Relaxed point defects in HfSiO4 (I41/amd)

Each is one defect in a periodic cell, named by the atoms that it adds and removes. Nearby atoms may have rearranged, and its site needn't be the most stable one. Unless it was free, the lattice is the bulk crystal's, which may come from another functional.

One interstitial H atom (HHf16O64Si16, charge +1), loosely relaxed in r2SCAN:
97
Lattice="6.582 -6.582 5.9715 6.582 6.582 5.9715 -6.582 -6.582 5.9715" pbc="T T T"
H 1.356 0.299 1.388
O 1.215 -1.715 2.645
O -1.207 -1.628 2.621
Si -0.003 -1.651 3.724
Hf 3.286 1.66 3.745
O 3.312 -2.871 4.144
O 3.269 -0.431 4.117
O -0.024 -2.861 4.809
O 0.016 -0.418 4.783
Hf 0.005 -4.932 5.223
Si 3.284 -1.641 5.213
O -2.074 -4.959 5.645
O -4.519 -4.875 5.606
O 2.096 -4.926 5.619
O 2.072 1.646 5.643
O 4.502 1.638 5.625
O 4.553 -4.994 5.67
O 2.067 -1.645 6.295
O 4.503 -1.632 6.29
Si -3.305 -4.906 6.693
Si 3.301 -4.941 6.713
Hf -0.007 -1.645 6.714
Hf 6.573 -1.635 6.703
Si 3.291 1.643 6.716
Hf 6.554 4.812 6.705
O 0.012 -6.147 7.111
O -0.006 -3.714 7.128
O 6.542 -3.738 7.09
O 6.58 0.41 7.125
O 6.561 2.821 7.116
O 6.923 -6.171 7.26
O -3.525 -6.158 7.735
O 3.272 -6.154 7.795
O -3.268 -3.723 7.799
O 3.291 -3.721 7.788
O 3.293 0.431 7.797
O 3.304 2.864 7.789
Hf -3.291 -8.266 8.202
Hf 3.274 -8.226 8.213
Si -0.012 -4.937 8.197
Hf 3.278 -1.645 8.203
Si 6.579 1.613 8.213
Si 6.595 -4.832 8.262
O -1.229 -8.198 8.606
O 1.207 -8.227 8.608
O 7.788 -1.671 8.616
O -1.224 -1.62 8.628
O 1.205 -1.633 8.63
O 5.357 -1.648 8.61
O -1.246 -4.977 9.257
O 5.348 -4.967 9.254
O 1.195 -4.932 9.287
O 7.794 -4.813 9.332
O 5.365 1.634 9.289
O 7.799 1.644 9.281
Si -0.01 -8.213 9.68
Hf 3.265 -4.937 9.697
Si -0.012 -1.627 9.712
Si 6.569 -1.644 9.695
Hf 3.296 1.647 9.69
Hf 9.864 1.637 9.691
O 3.306 -9.442 10.103
O 3.277 -7.01 10.11
O 3.286 -2.862 10.108
O 9.884 -2.858 10.118
O 3.267 -0.422 10.117
O 9.86 -0.428 10.108
O -0.021 -9.435 10.751
O -0.002 -7.012 10.773
O -0.034 -2.872 10.77
O 6.541 -2.857 10.781
O -0.006 -0.425 10.823
O 6.583 -0.426 10.771
Hf 0.007 -11.475 11.112
Si 3.287 -8.228 11.189
Hf -0.006 -4.961 11.174
Hf 6.571 -4.933 11.218
Si 3.27 -1.646 11.187
Si 9.865 -1.639 11.192
O 2.058 -4.935 11.605
O 4.495 -4.941 11.592
O 2.065 -8.247 12.264
O 4.503 -8.219 12.27
O 2.042 -1.674 12.262
O 8.649 -1.652 12.268
O 4.479 -1.626 12.278
O 11.085 -1.626 12.273
Si 3.282 -4.945 12.675
Hf 6.57 -1.636 12.672
O 6.572 -6.15 13.086
O 6.564 -3.711 13.091
O 3.279 -6.157 13.76
O 3.291 -3.73 13.76
Hf 3.288 -8.224 14.171
Si 6.572 -4.933 14.157
O 7.79 -4.931 15.235
O 5.365 -4.936 15.251

One interstitial H atom (HHf42O168Si42, charge -1), relaxed in r2SCAN:
253
Lattice="-13.164 0 5.9715 -6.582 -13.164 0 3.291 3.291 14.9287" pbc="T T T"
O -4.5 -8.209 0.327
Si -3.29 -4.932 0.748
O -6.461 -12.762 1.122
O -6.466 -10.275 1.123
H -8.226 -11.527 1.493
O -3.287 -6.15 1.827
O -3.285 -3.716 1.827
O -9.993 -12.761 1.863
Si -6.78 -11.519 2.179
Si -6.582 -4.941 2.238
Hf -3.3 -1.622 2.248
O -7.795 -8.257 2.655
O -5.36 -8.203 2.657
O -5.373 -1.664 2.659
O -1.215 -1.614 2.652
O -5.46 -11.518 3.279
O -7.798 -4.936 3.319
O -5.365 -4.935 3.318
O -11.973 -11.517 3.366
O -7.807 -11.516 3.493
Si -6.577 -8.227 3.734
Hf -9.873 -4.942 3.728
Hf -3.288 -4.932 3.728
Si -6.588 -1.649 3.736
Hf -9.9 -11.517 3.769
O -3.282 -7.007 4.145
O -9.868 -2.867 4.139
O -9.883 -9.443 4.175
O -9.869 -7.009 4.155
O -3.288 -2.863 4.153
O -3.302 -0.428 4.174
O -13.169 -9.436 4.82
O -6.567 -9.424 4.835
O -13.168 -7.005 4.818
O -6.589 -7.002 4.807
O -6.589 -2.864 4.816
O -6.588 -0.434 4.818
O 0.009 -0.448 4.834
Hf -13.173 -11.517 5.233
Hf -6.596 -11.517 5.218
Si -9.873 -8.221 5.24
Hf -13.165 -4.93 5.229
Hf -6.582 -4.938 5.226
Si -9.87 -1.651 5.219
Si -3.294 -1.651 5.237
O -17.646 -11.518 5.591
O -15.233 -11.519 5.643
O -11.09 -4.937 5.64
O -8.657 -4.937 5.64
O -4.507 -4.932 5.636
O -2.072 -4.933 5.637
O -11.108 -11.516 5.665
O -8.671 -11.517 5.701
O -15.235 -8.226 6.305
O -11.091 -8.217 6.318
O -8.658 -8.221 6.32
O -4.498 -8.22 6.303
O -11.084 -1.666 6.298
O -4.512 -1.654 6.315
O -8.656 -1.646 6.302
O -2.081 -1.649 6.32
Si -16.467 -11.518 6.706
Si -9.894 -11.516 6.749
Hf -13.163 -8.226 6.727
Hf -6.577 -8.232 6.719
Si -9.873 -4.937 6.72
Si -3.289 -4.934 6.714
Hf -13.158 -1.622 6.708
Hf -6.586 -1.645 6.723
O -13.175 -10.299 7.14
O -6.582 -10.295 7.144
O -13.163 -6.151 7.135
O -6.58 -6.152 7.129
O -13.168 -3.717 7.13
O -6.584 -3.719 7.132
O -6.594 0.429 7.139
O 0 0.422 7.144
O -16.474 -10.3 7.784
O -9.903 -10.299 7.827
O -9.875 -6.151 7.803
O -3.285 -6.152 7.788
O -9.871 -3.72 7.799
O -3.291 -3.72 7.798
O -9.892 0.428 7.784
O -3.323 0.429 7.825
Si -13.193 -11.518 8.221
Hf -16.46 -8.226 8.209
Hf -9.867 -8.226 8.226
Hf -3.276 -8.23 8.195
Si -13.162 -4.931 8.211
Si -6.581 -4.937 8.21
Hf -9.882 -1.644 8.207
Hf -3.295 -1.643 8.221
Si -0.01 1.645 8.212
O -14.382 -8.225 8.628
O -11.946 -8.223 8.632
O -7.792 -8.224 8.625
O -5.354 -8.223 8.622
O -11.945 -1.669 8.627
O -7.805 -1.647 8.625
O -5.371 -1.649 8.629
O -1.219 -1.646 8.63
O -14.417 -11.517 9.288
O -11.974 -11.518 9.302
O -14.378 -4.937 9.291
O -11.945 -4.935 9.292
O -7.798 -4.934 9.289
O -5.362 -4.936 9.284
O -1.228 1.641 9.293
O 1.209 1.643 9.29
Hf -16.549 -11.517 9.673
Si -13.165 -8.226 9.708
Si -6.572 -8.227 9.702
Hf -9.87 -4.935 9.706
Hf -3.287 -4.938 9.693
Si -13.163 -1.645 9.704
Si -6.589 -1.647 9.705
Si -0.001 -1.645 9.705
Hf -3.306 1.648 9.72
O -16.466 -9.443 10.108
O -9.864 -9.44 10.133
O -9.861 -7.009 10.127
O -3.26 -7.011 10.09
O -9.871 -2.863 10.118
O -3.29 -2.861 10.116
O -9.89 -0.429 10.108
O -3.297 -0.429 10.127
O -13.163 -9.442 10.786
O -6.583 -9.45 10.771
O -13.159 -7.009 10.786
O -6.58 -7.004 10.771
O -13.174 -2.869 10.778
O -6.586 -2.864 10.784
O -6.589 -0.431 10.783
O -0.002 -0.43 10.785
Hf -13.191 -11.517 11.191
Si -16.448 -8.228 11.192
Si -9.864 -8.224 11.213
Si -3.27 -8.229 11.166
Hf -13.162 -4.936 11.198
Hf -6.58 -4.942 11.197
Si -9.877 -1.642 11.192
Si -3.292 -1.647 11.201
Hf -0.005 1.651 11.196
O -17.679 -11.522 11.589
O -15.249 -11.521 11.603
O -11.087 -4.941 11.614
O -8.657 -4.93 11.609
O -4.501 -4.931 11.595
O -2.07 -4.927 11.598
O -4.517 1.65 11.616
O -2.084 1.638 11.612
O 2.076 1.64 11.594
O -4.493 -8.229 12.215
O -15.229 -8.232 12.271
O -11.079 -8.223 12.284
O -8.649 -8.224 12.297
O -11.089 -1.652 12.278
O -8.659 -1.641 12.272
O -4.51 -1.649 12.277
O -2.075 -1.648 12.279
Hf -13.138 -8.229 12.696
Hf -6.568 -8.228 12.696
Si -9.869 -4.939 12.693
Si -3.287 -4.93 12.677
Hf -13.166 -1.639 12.689
Hf -6.584 -1.645 12.688
Hf 0.001 -1.643 12.688
Si -9.882 1.642 12.674
Si -3.298 1.647 12.695
O -13.165 -10.304 13.101
O -6.596 -10.321 13.081
O -13.157 -6.151 13.103
O -6.592 -6.133 13.081
O -13.16 -3.718 13.101
O -6.573 -3.712 13.107
O -6.587 0.426 13.1
O 0.007 0.421 13.107
O -3.279 -6.153 13.74
O -16.465 -10.306 13.754
O -9.862 -10.303 13.779
O -9.856 -6.152 13.778
O -9.875 -3.719 13.768
O -3.292 -3.718 13.762
O -9.884 0.428 13.76
O -3.3 0.426 13.769
Hf -3.264 -8.228 14.146
Hf -9.781 -8.228 14.214
Si -13.157 -4.934 14.181
Si -6.583 -4.936 14.182
Hf -9.876 -1.647 14.18
Hf -3.293 -1.65 14.187
Si -6.582 1.643 14.179
Si -0.005 1.646 14.181
O -5.357 -8.226 14.423
O -14.355 -8.228 14.584
O -11.911 -8.228 14.599
O -7.706 -8.227 14.636
O -11.948 -1.648 14.597
O -7.801 -1.647 14.594
O -5.368 -1.645 14.595
O -1.216 -1.646 14.597
O -5.366 -4.966 15.261
O -14.375 -4.932 15.257
O -11.941 -4.935 15.261
O -7.801 -4.914 15.259
O -7.8 1.641 15.255
O -5.365 1.642 15.259
O -1.222 1.622 15.258
O 1.213 1.677 15.261
Si -13.135 -8.228 15.666
Si -6.386 -8.228 15.735
Hf -3.282 -4.959 15.666
Hf -9.864 -4.938 15.679
Si -6.584 -1.651 15.675
Hf -9.879 1.644 15.661
Hf -3.286 1.644 15.677
O -16.425 -9.447 16.059
O -9.854 -9.446 16.102
O -9.854 -7.01 16.102
O -9.875 -2.862 16.087
O -3.296 -2.865 16.087
O -9.872 -0.431 16.083
O -3.294 -0.432 16.088
O -13.154 -9.446 16.746
O -13.153 -7.01 16.747
O -6.695 -6.985 16.792
O -13.162 -2.862 16.754
O -6.579 -2.866 16.756
O -6.584 -0.432 16.751
Si -9.862 -8.228 17.18
Hf -6.587 -4.959 17.178
Hf -13.16 -4.937 17.163
Si -9.873 -1.645 17.166
Hf -6.583 1.644 17.16
O -11.089 -4.935 17.584
O -8.661 -4.918 17.589
O -8.656 1.635 17.569
O -4.511 1.644 17.581
O -15.221 -8.23 18.221
O -11.095 -8.227 18.244
O -11.089 -1.646 18.246
O -8.656 -1.645 18.246
Si -9.873 1.639 18.646
Hf -13.156 -8.229 18.654
Si -9.876 -4.931 18.667
O -13.157 -6.148 19.067
O -13.158 -3.717 19.07
O -6.578 2.855 19.066
O -9.877 0.427 19.731
O -9.864 2.861 19.712
Si -13.158 -4.933 20.15
O -11.948 -1.646 20.566
